Relaxed structures from a DFT study of these cases:
- an O vacancy with added H near the interface of amorphous HfO2 on amorphous SiO2
- an O vacancy near the interface of amorphous HfO2 on amorphous SiO2

They can include metastable forms and reference structures, such as a clean host or a free molecule. Learned potentials proposed many of the starting structures, and made any amorphous part.

A periodic cell (HHf40O149Si35, charge +1), relaxed in r2SCAN:
225
Lattice="11 0 0 0 11 0 0 0 24.3671" pbc="T T T"
O 7.033 3.709 0.086
Hf 8.029 7.376 0.126
Si 7.997 2.395 0.19
Hf 3.293 10.759 0.243
O 0.794 8.69 0.518
O 1.193 3.288 0.568
O 7.032 1.269 0.926
Hf 4.333 7.594 0.909
O 9.309 2.825 1.09
Hf 10.601 4.642 1.138
O 6.242 8.038 1.23
O 1.587 0.268 1.286
Hf 10.795 10.33 1.288
O 9.042 8.73 1.382
O 8.714 5.843 1.462
Hf 7.261 10.105 1.472
O 3.962 0.888 1.882
O 3.405 9.271 1.889
O 9.048 0.157 1.969
Hf 2.215 2.117 2.071
O 0.64 5.904 2.288
O 4.179 3.374 2.512
O 3.442 6.703 2.487
Hf 5.654 1.956 2.69
O 5.825 10.799 2.917
O 0.202 1.543 2.966
O 7.377 3.016 2.972
O 0.203 9.133 2.967
Hf 9.252 1.898 3.095
O 9.814 4.154 3.23
Hf 7.891 4.975 3.16
Hf 1.643 7.651 3.211
O 7.554 9.162 3.292
O 1.611 3.548 3.419
Hf 9.34 8.295 3.395
Hf 3.704 10.468 3.507
O 5.958 5.495 3.611
Hf 3.967 5.061 3.672
O 2.55 1.034 3.942
Hf 0.382 5.022 4.324
O 8.33 6.671 4.291
O 8.178 0.604 4.355
O 10.921 7.132 4.421
O 2.721 8.783 4.49
O 5.363 1.692 4.631
O 2.188 6.005 4.613
Hf 6.666 10.118 4.833
Hf 1.105 2.012 4.976
O 9.976 2.337 5.182
O 4.674 10.18 5.217
O 3.859 3.886 5.345
O 9.276 9.1 5.302
O 7.62 4.428 5.428
O 6.147 8.191 5.424
O 0.265 0.183 5.636
Hf 6.54 6.242 5.614
O 4.485 6.29 5.585
O 1.24 3.894 5.839
O 10.161 5.317 6.019
Hf 9.185 0.365 6.077
Hf 4.115 8.362 6.126
Hf 9.816 7.323 6.205
Hf 4.429 2.182 6.323
Hf 9.058 3.634 6.538
O 2.401 1.624 6.622
Hf 2.725 5.15 6.599
O 7.296 10.646 6.693
O 8.038 6.779 7.049
O 8.35 1.848 7.158
O 0.402 8.059 7.217
Hf 0.843 10.101 7.156
O 2.778 9.701 7.331
O 3.091 7.024 7.434
O 4.868 0.543 7.523
O 5.88 2.872 7.595
O 9.831 10.312 7.752
O 5.064 8.698 7.901
O 0.002 3 8.05
O 3.378 3.677 7.961
O 1.195 5.512 8.071
O 5.759 5.741 8.115
Hf 6.749 0.963 8.219
Hf 1.823 2.211 8.512
O 8.811 4.257 8.46
O 0.92 0.387 8.692
Hf 1.655 7.398 8.825
Hf 7.701 5.978 8.902
Hf 4.007 10.328 8.935
Hf 5.08 3.972 9.234
Hf 10.8 4.577 9.262
Hf 4.873 7.347 9.358
O 3.33 1.254 9.52
O 9.658 6.426 9.49
O 8.426 1.072 9.641
O 6.061 10.42 9.567
O 3.159 8.485 9.679
Hf 10.098 10.768 9.724
O 6.921 7.543 9.839
O 0.397 8.883 9.751
O 3.72 5.781 9.915
O 5.954 2.165 10.052
O 6.864 4.575 10.186
O 1.367 3.512 10.302
Hf 7.958 2.859 10.582
O 1.027 6.268 10.56
O 9.034 9.223 10.638
O 9.814 3.678 10.926
Hf 10.339 7.625 10.905
O 3.993 3.623 11.022
Hf 7.035 9.345 10.972
O 10.833 0.891 11.128
O 5.107 8.301 11.304
O 3.888 10.564 11.295
Hf 4.196 1.646 11.404
Hf 2.575 5.024 11.448
Hf 0.257 2.591 11.925
O 7.302 10.893 12.125
Si 4.21 9.296 12.227
O 2.369 1.866 12.353
O 7.832 2.421 12.449
H 1.498 8.082 12.537
O 0.535 7.871 12.655
O 5.412 1.544 12.935
O 7.339 8.23 12.907
O 1.049 4.341 12.996
O 3.45 5.959 12.962
Si 6.979 1.168 13.053
Si 8.61 7.136 13.139
O 2.923 8.709 13.067
O 5.241 9.693 13.435
O 0.337 1.888 13.804
Si 1.876 1.442 13.872
O 7.872 5.937 13.995
Si 6.253 8.616 14.112
O 2.035 10.871 14.082
O 9.688 4.145 14.264
Si 4.327 6.054 14.314
O 5.434 7.257 14.341
Si 0.11 7.628 14.279
O 9.542 7.936 14.297
Si 0.271 4.548 14.451
O 5.02 4.601 14.526
Si 2.41 9.39 14.493
O 7.456 0.871 14.563
O 0.446 6.141 14.705
O 2.824 2.207 14.907
O 1.081 8.651 15.028
Si 8.43 4.839 15.054
O 7.116 9.325 15.279
O 7.226 3.899 15.629
O 3.519 9.323 15.643
O 3.487 6.361 15.686
Si 7.676 10.812 15.74
O 0.732 3.879 15.839
Si 5.616 3.957 15.899
O 4.994 2.498 16.256
O 9.101 5.548 16.344
O 9.213 10.905 16.268
Si 3.449 2.041 16.39
O 3.184 0.546 16.909
O 0.339 1.428 16.866
O 6.777 0.237 17.003
Si 0.931 2.941 17.139
O 5.09 4.89 17.135
Si 4.233 6.28 17.138
Si 3.409 9.981 17.129
O 2.536 2.938 17.386
O 5.363 7.415 17.376
Si 10.031 0.652 17.464
Si 8.923 5.734 17.933
O 4.751 9.841 17.94
O 2.335 9.138 17.989
O 7.602 6.538 18.248
Si 6.205 10.39 18.232
O 9.178 1.796 18.263
O 3.134 6.559 18.293
O 0.194 3.469 18.485
O 10.185 6.561 18.485
Si 6.45 7.558 18.574
O 7.073 9.058 18.552
O 10.394 10.554 18.598
O 8.732 4.325 18.684
Si 2.585 7.911 19.039
Si 9.711 3.114 19.059
O 6.072 0.34 19.5
O 1.204 7.566 19.724
Si 10.66 7.219 19.874
O 5.854 7.168 20.031
Si 9.924 10.198 20.112
O 3.589 8.402 20.227
O 9.874 8.591 20.243
O 8.474 10.799 20.485
Si 7.074 0.558 20.72
O 9.697 2.931 20.682
O 7.24 2.146 20.835
O 10.457 6.153 21.086
Si 4.697 7.585 21.084
O 10.981 10.884 21.137
Si 8.395 2.912 21.652
O 3.942 6.295 21.708
O 6.35 0.006 22.045
O 7.837 4.377 22.035
O 5.401 8.528 22.225
Si 0.452 0.332 22.605
O 0.998 1.875 22.596
Si 10.659 6.584 22.638
O 1.031 7.514 22.575
O 5.208 4.232 22.661
O 2.598 4.119 22.779
Si 3.881 5.15 22.87
Si 6.122 9.755 23.005
O 1.754 10.289 22.959
O 8.581 2.093 23.06
O 9.417 7.453 23.136
Si 6.686 4.65 23.156
Si 1.968 2.816 23.515
Si 1.608 8.667 23.513
O 6.742 6.184 23.576
O 10.786 5.349 23.691
O 10.435 0.008 23.79
O 7.492 9.357 23.786
O 3.195 8.603 23.851
O 3.079 1.805 24.136
O 3.93 5.917 24.288
O 5.248 10.283 24.287

A periodic cell (HHf40O149Si35, charge +1), relaxed in r2SCAN:
225
Lattice="11 0 0 0 11 0 0 0 24.3671" pbc="T T T"
O 7.043 3.67 0.073
Hf 8.017 7.366 0.082
Si 8.032 2.372 0.167
Hf 3.248 10.747 0.283
O 1.161 3.282 0.54
O 0.817 8.628 0.465
O 7.091 1.227 0.92
Hf 4.333 7.585 0.916
O 9.339 2.812 1.065
Hf 10.602 4.669 1.086
O 6.246 8.044 1.224
Hf 10.793 10.248 1.163
O 1.507 0.298 1.317
O 8.702 5.811 1.377
O 9.05 8.725 1.35
Hf 7.293 10.096 1.468
O 3.937 0.862 1.901
O 3.353 9.26 1.907
O 9.169 0.173 1.993
Hf 2.259 2.192 2.075
O 0.589 5.981 2.235
O 4.293 3.313 2.404
O 3.437 6.706 2.489
Hf 5.71 1.91 2.659
O 7.434 2.977 2.948
O 0.23 9.153 2.925
O 5.818 10.769 2.887
O 0.331 1.856 3.096
Hf 9.304 1.919 3.1
Hf 7.872 4.959 3.074
O 1.962 3.904 3.178
O 9.829 4.171 3.195
Hf 1.674 7.686 3.198
O 7.599 9.205 3.285
Hf 9.383 8.334 3.374
O 5.934 5.478 3.51
Hf 3.674 10.487 3.531
Hf 3.825 4.941 3.559
O 2.579 1.114 3.982
Hf 0.418 5.043 4.233
O 8.338 6.681 4.185
O 8.206 0.614 4.355
O 10.928 7.142 4.399
O 2.711 8.819 4.499
O 5.416 1.678 4.612
O 2.189 6.06 4.63
Hf 6.657 10.163 4.809
Hf 1.08 1.907 5.098
O 9.961 2.287 5.221
O 4.661 10.225 5.227
O 3.916 3.92 5.329
O 7.589 4.434 5.346
O 6.123 8.24 5.34
O 9.291 9.093 5.303
Hf 6.498 6.285 5.407
O 1.277 3.854 5.686
O 4.508 6.319 5.681
O 0.292 0.127 5.782
O 10.167 5.265 5.928
Hf 9.187 0.356 6.109
Hf 9.75 7.252 6.126
Hf 4.1 8.392 6.152
Hf 4.453 2.19 6.287
Hf 8.999 3.651 6.482
Hf 2.727 5.183 6.571
O 2.457 1.661 6.67
O 7.29 10.651 6.682
O 7.928 6.714 6.971
O 8.355 1.857 7.187
O 0.221 7.941 7.306
O 2.76 9.762 7.318
Hf 0.786 9.961 7.312
O 2.957 7.084 7.371
O 4.888 0.569 7.524
O 5.91 2.867 7.582
O 9.771 10.338 7.83
O 5.046 8.669 7.927
O 0.029 2.976 8.031
O 3.39 3.723 7.97
O 1.197 5.465 8.061
Hf 6.77 0.94 8.227
O 8.861 4.39 8.371
O 5.595 5.742 8.362
Hf 1.833 2.205 8.551
H 9.979 7.341 8.711
O 0.933 0.367 8.758
Hf 7.583 5.98 8.864
Hf 4.013 10.383 8.947
Hf 1.736 7.295 8.973
Hf 5.096 3.873 9.21
Hf 10.794 4.558 9.22
O 9.624 6.651 9.311
O 3.371 1.313 9.549
Hf 4.837 7.418 9.465
O 6.081 10.402 9.557
O 8.425 1.074 9.674
O 3.153 8.623 9.666
O 0.421 8.827 9.701
Hf 10.083 10.807 9.787
O 6.925 7.557 9.862
O 3.334 6.099 9.983
O 5.953 2.142 10.085
O 6.92 4.513 10.151
O 1.341 3.5 10.318
O 0.802 6.152 10.584
Hf 7.941 2.816 10.667
O 9.078 9.272 10.73
O 9.77 3.71 10.895
O 3.977 3.735 10.978
Hf 7.065 9.367 11.011
Hf 10.443 7.694 11.099
O 10.797 0.948 11.182
O 5.11 8.365 11.345
O 3.933 10.645 11.344
Hf 4.155 1.715 11.464
Hf 2.499 5.067 11.524
Hf 0.215 2.657 11.959
O 7.263 10.956 12.12
Si 4.212 9.361 12.287
O 2.337 1.939 12.385
O 7.83 2.45 12.543
O 0.45 7.832 12.713
O 7.334 8.25 12.924
O 5.392 1.621 12.972
O 1.012 4.388 13.036
O 3.451 5.938 13.013
Si 6.946 1.193 13.106
Si 8.573 7.102 13.149
O 2.953 8.731 13.073
O 5.277 9.745 13.475
O 0.299 1.939 13.828
Si 1.82 1.437 13.887
O 7.792 5.872 13.925
O 1.919 10.859 14
Si 6.255 8.635 14.139
O 9.681 4.186 14.331
O 5.432 7.278 14.35
Si 0.069 7.619 14.279
Si 4.339 6.063 14.356
O 9.468 7.831 14.367
Si 2.313 9.378 14.434
Si 0.262 4.589 14.518
O 7.41 0.855 14.602
O 5.03 4.605 14.556
O 0.457 6.159 14.809
O 2.806 2.122 14.939
O 0.999 8.678 15.049
Si 8.375 4.858 15.053
O 7.127 9.314 15.317
O 7.226 3.854 15.628
O 3.428 9.367 15.594
O 3.546 6.363 15.755
Si 7.702 10.795 15.763
O 0.735 3.87 15.878
Si 5.622 3.913 15.906
O 5.015 2.441 16.218
O 9.262 10.903 16.21
O 8.927 5.675 16.336
Si 3.474 1.999 16.407
O 0.397 1.396 16.855
O 3.245 0.534 17.009
O 6.869 0.214 17.073
Si 3.423 9.95 17.099
Si 0.976 2.912 17.154
O 5.089 4.794 17.176
Si 4.32 6.234 17.187
Si 10.08 0.614 17.426
O 2.581 2.932 17.385
O 5.55 7.268 17.392
O 4.828 9.706 17.785
Si 8.955 5.72 17.941
O 2.376 9.135 18.016
Si 6.224 10.312 18.224
O 9.232 1.737 18.254
O 10.291 6.484 18.419
O 3.256 6.582 18.354
O 0.261 3.396 18.526
O 10.414 10.489 18.541
O 8.799 4.251 18.571
O 7.741 6.508 18.573
O 7.115 9.011 18.591
Si 6.526 7.502 18.663
Si 9.755 3.062 19.038
Si 2.632 7.916 19.064
O 6.015 0.225 19.517
O 1.246 7.524 19.714
Si 10.698 7.177 19.815
O 5.828 7.165 20.083
Si 9.934 10.152 20.053
O 9.898 8.545 20.179
O 3.584 8.433 20.287
O 8.482 10.753 20.441
Si 7.071 0.498 20.687
O 9.691 2.914 20.663
O 7.245 2.09 20.778
O 10.455 6.131 21.04
Si 4.682 7.589 21.13
O 0.004 10.849 21.068
Si 8.377 2.872 21.612
O 3.922 6.298 21.748
O 7.802 4.329 22.001
O 6.375 10.996 22.047
O 5.402 8.517 22.272
Si 0.462 0.302 22.538
O 1.033 7.507 22.512
O 1.013 1.843 22.564
Si 10.655 6.583 22.583
O 5.191 4.208 22.673
O 2.592 4.102 22.785
Si 3.872 5.134 22.889
O 1.761 10.268 22.94
O 8.58 2.066 23.028
Si 6.103 9.77 23.021
Si 6.679 4.613 23.144
O 9.414 7.451 23.098
Si 1.948 2.796 23.508
Si 1.635 8.634 23.46
O 10.793 5.352 23.636
O 6.746 6.151 23.558
O 10.415 10.962 23.694
O 3.207 8.581 23.846
O 7.479 9.369 23.798
O 3.052 1.8 24.172
O 3.936 5.893 24.315
O 5.208 10.309 24.282

A periodic cell (HHf40O149Si35, charge +1), relaxed in r2SCAN:
225
Lattice="11 0 0 0 11 0 0 0 24.3671" pbc="T T T"
O 7.022 3.719 0.045
Hf 8.015 7.387 0.108
Si 7.98 2.406 0.164
Hf 3.274 10.782 0.241
O 0.781 8.706 0.514
O 1.164 3.304 0.559
O 7.022 1.293 0.933
Hf 4.315 7.613 0.902
O 9.29 2.844 1.066
Hf 10.582 4.665 1.14
O 6.226 8.037 1.204
O 1.567 0.291 1.286
Hf 10.777 10.345 1.268
O 9.034 8.755 1.368
O 8.688 5.886 1.488
Hf 7.254 10.13 1.468
O 3.952 0.918 1.877
O 3.39 9.298 1.892
O 9.041 0.179 1.968
Hf 2.202 2.146 2.061
O 0.635 5.93 2.28
O 4.179 3.408 2.507
O 3.433 6.728 2.488
Hf 5.649 1.986 2.687
O 5.819 10.824 2.921
O 0.19 1.604 2.96
O 7.366 3.059 2.975
O 0.19 9.165 2.959
Hf 9.235 1.935 3.08
O 9.804 4.184 3.223
Hf 7.875 5.021 3.197
Hf 1.633 7.687 3.201
O 7.53 9.164 3.276
O 1.62 3.588 3.413
Hf 9.329 8.317 3.376
Hf 3.703 10.503 3.501
Hf 3.958 5.087 3.673
O 5.946 5.526 3.654
O 2.537 1.061 3.935
O 8.156 0.636 4.343
Hf 0.376 5.058 4.314
O 8.334 6.707 4.334
O 10.912 7.165 4.399
O 2.708 8.818 4.491
O 5.339 1.724 4.626
O 2.177 6.043 4.618
Hf 6.672 10.122 4.834
Hf 1.094 2.056 4.96
O 9.955 2.378 5.184
O 4.681 10.198 5.209
O 9.247 9.142 5.281
O 3.847 3.917 5.35
O 7.614 4.463 5.451
O 6.143 8.201 5.452
O 0.236 0.229 5.587
O 4.458 6.321 5.604
Hf 6.515 6.25 5.692
O 1.228 3.926 5.834
O 10.155 5.353 6.005
Hf 9.158 0.424 6.065
Hf 4.102 8.396 6.117
Hf 9.787 7.356 6.175
Hf 4.419 2.21 6.322
O 2.385 1.655 6.618
Hf 9.061 3.679 6.556
Hf 2.719 5.185 6.598
O 7.285 10.688 6.697
O 8.056 6.818 7.089
Hf 0.836 10.146 7.085
O 8.327 1.898 7.163
O 0.393 8.113 7.166
O 2.76 9.725 7.294
O 4.855 0.575 7.534
O 3.133 7.04 7.497
O 5.864 2.908 7.588
O 9.837 10.362 7.727
O 5.053 8.786 7.89
O 3.366 3.716 7.969
O 1.167 5.571 8.034
O 0.003 3.036 8.07
O 5.799 5.798 8.085
Hf 6.733 1.01 8.232
Hf 1.825 2.262 8.511
O 8.816 4.311 8.476
O 0.949 0.399 8.659
Hf 1.592 7.455 8.788
Hf 3.956 10.358 8.925
Hf 7.753 6.06 8.966
Hf 5.09 4.01 9.257
Hf 10.81 4.635 9.283
Hf 4.833 7.362 9.274
O 3.326 1.294 9.528
O 8.438 1.099 9.631
O 9.677 6.453 9.575
O 3.108 8.507 9.636
O 0.289 8.912 9.738
O 5.996 10.489 9.657
Hf 10.165 10.814 9.682
O 6.942 7.69 9.812
O 3.791 5.766 9.943
O 5.98 2.219 10.031
O 6.869 4.641 10.191
O 1.386 3.561 10.312
O 1.073 6.281 10.523
Hf 7.979 2.9 10.556
O 9.827 3.726 10.932
O 9.088 9.379 10.972
O 10.865 0.958 11.073
O 4.004 3.622 11.055
Hf 10.484 7.599 11.076
Hf 6.821 9.336 11.07
O 5.005 8.238 11.233
O 3.804 10.539 11.278
Hf 4.17 1.638 11.41
Hf 2.612 5.062 11.48
H 8.97 9.957 11.774
Hf 0.269 2.651 11.93
Si 4.119 9.245 12.184
O 7.553 10.855 12.176
O 2.371 1.869 12.382
O 7.876 2.429 12.417
O 0.48 7.72 12.726
O 5.496 1.433 12.832
O 7.353 8.145 12.883
Si 7.076 1.149 13.029
O 1.04 4.363 13.026
O 3.482 5.926 13.02
Si 8.615 7.035 13.143
O 2.967 8.646 13.111
O 5.38 9.66 13.181
O 0.303 1.907 13.788
Si 1.807 1.35 13.853
O 7.81 5.835 13.947
O 1.793 10.76 13.893
Si 6.281 8.604 14.062
Si 0.088 7.545 14.289
O 9.688 4.146 14.353
Si 4.353 6.056 14.37
O 5.415 7.302 14.356
O 9.487 7.795 14.362
Si 2.285 9.342 14.425
Si 0.278 4.533 14.507
O 7.481 0.919 14.572
O 5.059 4.607 14.569
O 0.456 6.094 14.85
O 2.807 1.929 14.954
Si 8.394 4.83 15.082
O 1.022 8.595 15.076
O 7.107 9.37 15.209
O 3.431 9.469 15.546
O 7.239 3.833 15.658
Si 7.709 10.824 15.719
O 3.573 6.357 15.776
O 0.756 3.788 15.851
Si 5.632 3.887 15.914
O 5.015 2.411 16.177
O 9.258 10.868 16.217
Si 3.489 1.943 16.419
O 8.936 5.662 16.363
O 0.409 1.335 16.862
O 6.844 0.204 17.019
O 3.313 0.521 17.135
Si 0.984 2.857 17.146
Si 3.449 9.932 17.096
O 5.075 4.737 17.193
Si 4.346 6.196 17.208
Si 10.083 0.571 17.435
O 2.59 2.905 17.361
O 5.608 7.19 17.399
O 4.867 9.613 17.727
Si 8.981 5.697 17.969
O 2.395 9.087 17.975
O 9.23 1.703 18.245
Si 6.24 10.274 18.174
O 3.292 6.561 18.377
O 0.267 3.345 18.517
O 10.323 6.446 18.457
O 7.163 8.991 18.527
O 8.812 4.218 18.57
O 7.784 6.487 18.637
O 10.418 10.464 18.567
Si 6.568 7.485 18.669
Si 9.759 3.022 19.037
Si 2.651 7.901 19.061
O 6.013 0.177 19.472
O 1.272 7.514 19.729
Si 10.725 7.157 19.848
O 5.857 7.212 20.096
Si 9.925 10.133 20.079
O 9.922 8.525 20.205
O 3.604 8.46 20.263
O 8.455 10.707 20.432
Si 7.05 0.467 20.658
O 7.231 2.057 20.747
O 9.677 2.876 20.661
O 10.487 6.124 21.085
Si 4.685 7.612 21.125
O 10.947 10.864 21.12
Si 8.348 2.851 21.596
O 3.905 6.32 21.714
O 7.774 4.316 21.953
O 6.339 10.979 22.016
O 5.378 8.516 22.302
Si 0.427 0.338 22.579
O 0.976 1.883 22.578
O 5.176 4.248 22.645
Si 10.646 6.6 22.627
O 1.019 7.53 22.573
O 2.568 4.139 22.78
Si 3.854 5.167 22.867
O 1.733 10.305 22.948
O 8.529 2.068 23.028
Si 6.108 9.769 23.022
Si 6.672 4.644 23.105
O 9.402 7.477 23.11
Si 1.935 2.829 23.505
O 6.778 6.177 23.52
Si 1.591 8.687 23.506
O 10.756 5.379 23.7
O 10.415 0.022 23.773
O 7.484 9.384 23.797
O 3.176 8.632 23.854
O 3.051 1.826 24.134
O 3.924 5.933 24.286
O 5.238 10.323 24.295

A periodic cell (HHf40O149Si35, charge +1), relaxed in r2SCAN:
225
Lattice="11 0 0 0 11 0 0 0 24.3671" pbc="T T T"
O 7.025 3.706 0.067
Hf 8.03 7.373 0.108
Si 7.991 2.394 0.175
Hf 3.285 10.761 0.243
O 0.785 8.686 0.494
O 1.188 3.285 0.56
O 7.035 1.27 0.932
Hf 4.331 7.597 0.91
O 9.304 2.83 1.073
Hf 10.606 4.651 1.128
O 6.242 8.025 1.229
O 1.579 0.269 1.28
Hf 10.793 10.318 1.258
O 8.714 5.84 1.448
O 9.042 8.729 1.374
Hf 7.262 10.104 1.47
O 3.962 0.887 1.879
O 3.382 9.264 1.904
O 9.06 0.156 1.962
Hf 2.218 2.123 2.063
O 0.644 5.915 2.282
O 4.193 3.374 2.503
O 3.447 6.702 2.49
Hf 5.661 1.958 2.694
O 5.823 10.802 2.921
O 0.219 1.585 2.961
O 7.384 3.021 2.973
O 0.212 9.14 2.953
Hf 9.261 1.902 3.075
Hf 7.896 4.982 3.147
O 9.819 4.163 3.224
Hf 1.662 7.671 3.212
O 7.557 9.171 3.29
O 1.655 3.578 3.409
Hf 9.346 8.304 3.383
Hf 3.709 10.472 3.511
O 5.956 5.49 3.618
Hf 3.955 5.049 3.667
O 2.558 1.04 3.937
O 8.184 0.614 4.345
Hf 0.393 5.04 4.311
O 8.325 6.682 4.271
O 10.925 7.149 4.411
O 2.733 8.789 4.508
O 5.369 1.705 4.64
O 2.192 6.024 4.619
Hf 6.674 10.135 4.833
Hf 1.123 2.027 4.972
O 9.991 2.333 5.162
O 4.683 10.194 5.225
O 9.28 9.115 5.291
O 3.869 3.902 5.355
O 7.632 4.444 5.441
O 6.154 8.21 5.434
O 0.287 0.196 5.638
O 4.485 6.315 5.596
Hf 6.537 6.256 5.589
O 1.243 3.907 5.825
O 10.161 5.34 6.001
Hf 9.202 0.367 6.065
Hf 4.131 8.385 6.149
Hf 9.839 7.349 6.195
Hf 4.441 2.198 6.339
Hf 9.096 3.629 6.504
O 2.414 1.641 6.625
Hf 2.73 5.176 6.605
O 7.307 10.662 6.693
O 8.041 6.825 7.045
O 8.369 1.858 7.143
O 0.431 8.085 7.185
Hf 0.871 10.129 7.168
O 2.811 9.723 7.338
O 4.89 0.556 7.54
O 3.139 7.03 7.5
O 5.889 2.89 7.616
O 9.845 10.332 7.742
O 5.111 8.712 7.936
O 0.012 3.032 8.033
O 3.383 3.704 7.964
O 1.178 5.543 8.028
O 5.771 5.771 8.143
Hf 6.779 0.987 8.22
O 8.813 4.246 8.426
Hf 1.82 2.234 8.517
O 0.929 0.41 8.703
Hf 7.77 5.905 8.827
Hf 1.615 7.415 8.835
Hf 4.032 10.354 8.956
Hf 5.07 3.984 9.259
Hf 10.814 4.606 9.274
Hf 4.792 7.34 9.343
O 3.343 1.286 9.515
O 9.641 6.411 9.507
O 8.416 1.092 9.65
O 6.108 10.44 9.592
O 3.127 8.506 9.671
O 0.346 8.896 9.712
Hf 10.095 10.755 9.726
O 3.702 5.78 9.937
O 5.943 2.185 10.079
O 6.943 7.356 10.111
O 6.883 4.583 10.184
O 1.361 3.523 10.299
O 1.008 6.242 10.516
Hf 7.937 2.858 10.634
O 8.977 9.249 10.654
O 9.798 3.677 10.91
O 3.975 3.648 11.046
H 6.877 6.909 10.974
Hf 10.36 7.647 10.993
O 10.801 0.905 11.119
Hf 7.035 9.503 11.104
O 5.105 8.321 11.239
O 3.906 10.579 11.254
Hf 4.164 1.671 11.419
Hf 2.542 5.053 11.498
Hf 0.244 2.599 11.922
O 7.406 0.026 12.193
Si 4.185 9.289 12.185
O 2.334 1.867 12.338
O 7.774 2.543 12.525
O 0.395 7.787 12.629
O 7.327 8.232 12.927
O 5.383 1.557 12.951
O 1.038 4.343 12.998
O 3.469 5.944 12.991
O 2.957 8.691 13.027
Si 6.959 1.27 13.131
Si 8.587 7.101 13.176
O 5.31 9.72 13.311
O 0.305 1.884 13.791
Si 1.837 1.413 13.855
O 7.797 5.897 13.994
O 1.985 10.843 14.004
Si 6.234 8.648 14.117
Si 0.082 7.599 14.204
O 9.678 4.164 14.266
Si 4.33 6.065 14.349
O 5.4 7.305 14.358
O 9.487 7.842 14.371
Si 2.346 9.346 14.397
Si 0.263 4.565 14.466
O 7.404 0.953 14.639
O 5.049 4.622 14.551
O 0.461 6.136 14.738
O 2.801 2.163 14.886
O 1.028 8.643 14.979
Si 8.406 4.829 15.058
O 7.07 9.391 15.279
O 7.229 3.862 15.649
O 3.473 9.322 15.552
O 3.505 6.34 15.732
O 0.717 3.853 15.837
Si 7.676 10.851 15.77
Si 5.62 3.929 15.91
O 4.99 2.461 16.212
O 9.235 10.913 16.227
O 9.06 5.559 16.344
Si 3.445 2.008 16.362
O 3.181 0.521 16.899
O 0.363 1.401 16.861
Si 3.411 9.946 17.045
O 6.858 0.252 17.092
Si 0.945 2.919 17.133
O 5.082 4.823 17.17
Si 4.25 6.228 17.18
Si 10.047 0.632 17.444
O 2.552 2.922 17.36
O 5.407 7.334 17.415
O 4.798 9.792 17.779
Si 8.953 5.721 17.938
O 2.373 9.105 17.951
Si 6.2 10.351 18.237
O 9.2 1.775 18.25
O 3.155 6.527 18.333
O 7.661 6.526 18.351
O 0.226 3.431 18.496
O 10.24 6.53 18.467
Si 6.473 7.517 18.622
O 7.065 9.027 18.586
O 10.382 10.523 18.577
O 8.768 4.3 18.669
Si 2.607 7.906 19.029
Si 9.735 3.086 19.052
O 5.99 0.251 19.538
O 1.221 7.595 19.727
Si 10.682 7.211 19.855
O 5.863 7.135 20.075
Si 9.904 10.177 20.09
O 3.616 8.415 20.208
O 9.87 8.57 20.226
O 8.445 10.768 20.456
Si 7.044 0.523 20.709
O 9.691 2.898 20.676
O 7.227 2.113 20.794
O 10.476 6.148 21.073
Si 4.694 7.586 21.094
O 10.954 10.877 21.119
Si 8.373 2.882 21.624
O 3.912 6.314 21.721
O 7.815 4.348 22.002
O 6.354 0.014 22.072
O 5.391 8.533 22.239
Si 0.443 0.33 22.58
O 0.997 1.871 22.581
O 5.194 4.241 22.648
Si 10.668 6.584 22.623
O 1.042 7.509 22.562
O 2.59 4.122 22.781
Si 3.87 5.157 22.87
O 1.748 10.288 22.94
O 8.555 2.076 23.042
Si 6.116 9.755 23.016
Si 6.68 4.643 23.132
O 9.425 7.452 23.125
Si 1.96 2.812 23.506
Si 1.609 8.669 23.495
O 6.756 6.178 23.55
O 10.793 5.353 23.682
O 10.43 0.011 23.77
O 7.49 9.354 23.789
O 3.192 8.614 23.854
O 3.073 1.804 24.131
O 3.932 5.919 24.292
O 5.247 10.274 24.309
